Relaxed surfaces of Mg2PbO4 (Imma)

Miller indices refer to the conventional cell with roughly a = 6.3 Å, b = 6.2 Å, c = 8.8 Å. A slab's termination, or an adsorbate's site, needn't be the most stable one. Unless it was free, the lattice is the bulk crystal's, which may come from another functional.

A (211) slab with H added as an adsorbate (1 H, 32 Mg, 64 O and 16 Pb atoms, net moment 1 μB), relaxed in r2SCAN with the first 57 atoms held:
113
Lattice="6.223 0 0 -0.2027 20.4528 0 0 0 25.2496" pbc="T T F"
Mg 1.466 19.805 6.35
O 0.024 18.561 6.49
O 2.916 18.553 6.521
O 2.596 7.367 6.638
O 1.719 3.471 6.658
O 6.042 8.352 6.721
O 4.581 13.145 6.691
O 4.986 3.311 6.83
O 1.56 13.086 6.936
Pb 3.3 2.253 7.22
Mg 1.883 5.464 7.187
Pb 1.462 17.141 7.19
Pb 4.56 7.175 7.344
Mg 4.687 14.912 7.332
Mg 0.309 2.258 7.392
Pb -0.059 11.905 7.373
Mg 3.168 11.989 7.513
O 1.724 0.742 7.622
Mg 4.607 19.001 7.554
Mg 1.48 8.566 7.736
O 4.846 0.598 7.754
O 2.977 15.7 7.868
O 0.133 15.706 7.967
O 0.116 5.665 8.094
O 1.674 10.566 8.076
O 4.65 10.724 8.119
O 3.51 5.538 8.307
Mg 1.567 14.257 8.657
Mg 4.958 4.27 8.751
O 1.547 18.022 9.174
O 0.148 2.795 9.302
O 3.409 2.806 9.304
O 4.73 17.987 9.308
O 0.129 12.928 9.399
O 3.079 12.956 9.399
O 4.748 7.818 9.503
O 1.759 7.831 9.643
Mg 1.652 20.035 9.56
Mg 4.869 9.739 9.819
Pb 4.915 1.341 9.888
Mg 0.069 16.694 9.941
Pb 3.176 16.684 9.911
Pb 0.187 6.506 10.081
Pb 1.663 11.507 10.082
Mg 3.334 6.455 10.158
Mg 1.767 3.225 10.404
Mg 4.738 13.322 10.498
O 1.617 15.366 10.457
O 4.799 15.346 10.57
O -0.01 20.359 10.567
O 3.286 20.384 10.606
O 4.911 5.141 10.686
O 1.826 5.176 10.809
O 0.278 10.161 10.947
O 3.213 10.153 10.883
Mg 4.757 19.007 11.24
Mg 1.774 8.744 11.509
O 0.029 17.621 11.8
O 4.902 2.14 11.946
O 3.319 17.623 11.865
O 3.197 7.327 12.048
O 1.834 2.171 12.082
O 0.308 7.378 12.105
O 1.797 12.374 12.183
Mg 1.81 14.375 12.216
O 4.945 12.342 12.268
Mg 4.94 4.105 12.367
Mg 3.398 0.858 12.588
Pb 0.322 0.835 12.665
Pb 4.875 16.257 12.662
Pb 1.787 5.964 12.843
Mg 0.247 11.025 12.932
Pb 3.429 10.974 12.946
Mg 1.665 18.016 12.932
Mg 4.837 7.669 12.992
O 4.777 19.958 13.108
O 3.451 14.826 13.345
O 0.211 14.884 13.314
O 1.775 19.957 13.288
O 1.769 9.717 13.403
O 0.33 4.524 13.457
O 3.303 4.521 13.457
O 4.897 9.529 13.657
Mg 5.029 13.461 14
Mg 1.771 3.128 14.056
O 3.231 1.804 14.458
O 0.421 1.666 14.685
O 0.306 12.202 14.708
O 1.881 17.106 14.676
O 4.877 17.213 14.678
O 3.675 12.089 14.844
O 1.716 6.775 14.905
O 4.897 6.761 14.954
Mg 5.043 19.203 14.983
Mg 1.571 8.827 15.166
Mg 2 12.955 15.191
Mg 3.395 15.801 15.231
Mg 0.199 5.272 15.348
Pb 2.141 0.197 15.399
Pb 0.395 15.832 15.365
Pb 3.431 5.265 15.517
Mg 4.757 8.658 15.515
Mg 4.874 2.022 15.553
O 4.99 14.66 15.785
O 1.766 4.155 15.911
O 5.014 3.999 16.03
O 4.151 0.028 16.063
O 1.997 14.654 16.054
O 0.451 19.483 16.083
O 0.061 9.541 16.188
O 3.117 9.171 16.333
Pb 5.361 11.551 16.426
H 2.873 9.262 17.253

A (211) slab (32 Mg, 64 O and 16 Pb atoms), relaxed in r2SCAN with the first 57 atoms held:
112
Lattice="6.223 0 0 -0.2027 20.4528 0 0 0 25.2496" pbc="T T F"
Mg 1.466 19.805 6.35
O 0.024 18.561 6.49
O 2.916 18.553 6.521
O 2.596 7.367 6.638
O 1.719 3.471 6.658
O 6.042 8.352 6.721
O 4.581 13.145 6.691
O 4.986 3.311 6.83
O 1.56 13.086 6.936
Pb 3.3 2.253 7.22
Mg 1.883 5.464 7.187
Pb 1.462 17.141 7.19
Pb 4.56 7.175 7.344
Mg 4.687 14.912 7.332
Mg 0.309 2.258 7.392
Pb -0.059 11.905 7.373
Mg 3.168 11.989 7.513
O 1.724 0.742 7.622
Mg 4.607 19.001 7.554
Mg 1.48 8.566 7.736
O 4.846 0.598 7.754
O 2.977 15.7 7.868
O 0.133 15.706 7.967
O 0.116 5.665 8.094
O 1.674 10.566 8.076
O 4.65 10.724 8.119
O 3.51 5.538 8.307
Mg 1.567 14.257 8.657
Mg 4.958 4.27 8.751
O 1.547 18.022 9.174
O 0.148 2.795 9.302
O 3.409 2.806 9.304
O 4.73 17.987 9.308
O 0.129 12.928 9.399
O 3.079 12.956 9.399
O 4.748 7.818 9.503
O 1.759 7.831 9.643
Mg 1.652 20.035 9.56
Mg 4.869 9.739 9.819
Pb 4.915 1.341 9.888
Mg 0.069 16.694 9.941
Pb 3.176 16.684 9.911
Pb 0.187 6.506 10.081
Pb 1.663 11.507 10.082
Mg 3.334 6.455 10.158
Mg 1.767 3.225 10.404
Mg 4.738 13.322 10.498
O 1.617 15.366 10.457
O 4.799 15.346 10.57
O -0.01 20.359 10.567
O 3.286 20.384 10.606
O 4.911 5.141 10.686
O 1.826 5.176 10.809
O 0.278 10.161 10.947
O 3.213 10.153 10.883
Mg 4.757 19.007 11.24
Mg 1.774 8.744 11.509
O 0.03 17.591 11.803
O 4.909 2.123 11.939
O 3.318 17.598 11.866
O 1.823 2.158 12.063
O 3.245 7.367 12.143
O 0.318 7.393 12.184
O 1.733 12.405 12.181
Mg 4.969 4.073 12.345
O 4.914 12.385 12.293
Mg 1.792 14.429 12.253
Mg 3.4 0.844 12.592
Pb 0.325 0.792 12.669
Pb 4.868 16.244 12.669
Mg 0.24 11.058 12.81
Pb 3.355 11.067 12.838
Pb 1.819 5.958 12.861
Mg 1.662 18.012 12.932
O 4.773 19.921 13.107
Mg 4.879 7.717 13.189
O 1.785 19.934 13.247
O 0.363 4.506 13.449
O 3.327 4.495 13.445
O 1.801 9.763 13.441
O 0.179 14.824 13.351
O 3.452 14.795 13.35
O 4.984 9.729 13.579
Mg 1.777 3.03 13.998
Mg 4.964 13.494 14.093
O 3.227 1.764 14.442
O 1.88 17.025 14.631
O 0.397 1.635 14.655
O 4.856 17.185 14.674
O 0.175 12.044 14.783
O 3.553 12.051 14.882
O 1.886 6.701 14.998
Mg 5.051 19.184 15.014
O 5.008 6.558 15.13
Mg 1.921 8.751 15.197
Mg 3.362 15.761 15.237
Pb 2.177 0.126 15.407
Mg 0.206 5.048 15.358
Mg 1.843 12.84 15.417
Pb 0.366 15.847 15.379
Pb 3.438 5.042 15.53
Mg 4.854 1.833 15.563
Pb 5.067 10.612 15.561
O 4.971 14.665 15.813
O 1.75 3.989 15.92
O 0.492 19.399 16.025
O 5.02 3.829 16.093
O 1.949 14.605 16.06
O 3.938 20.385 16.113
O 3.611 9.202 16.232
O 0.28 9.189 16.261
Mg 5.059 7.95 16.401
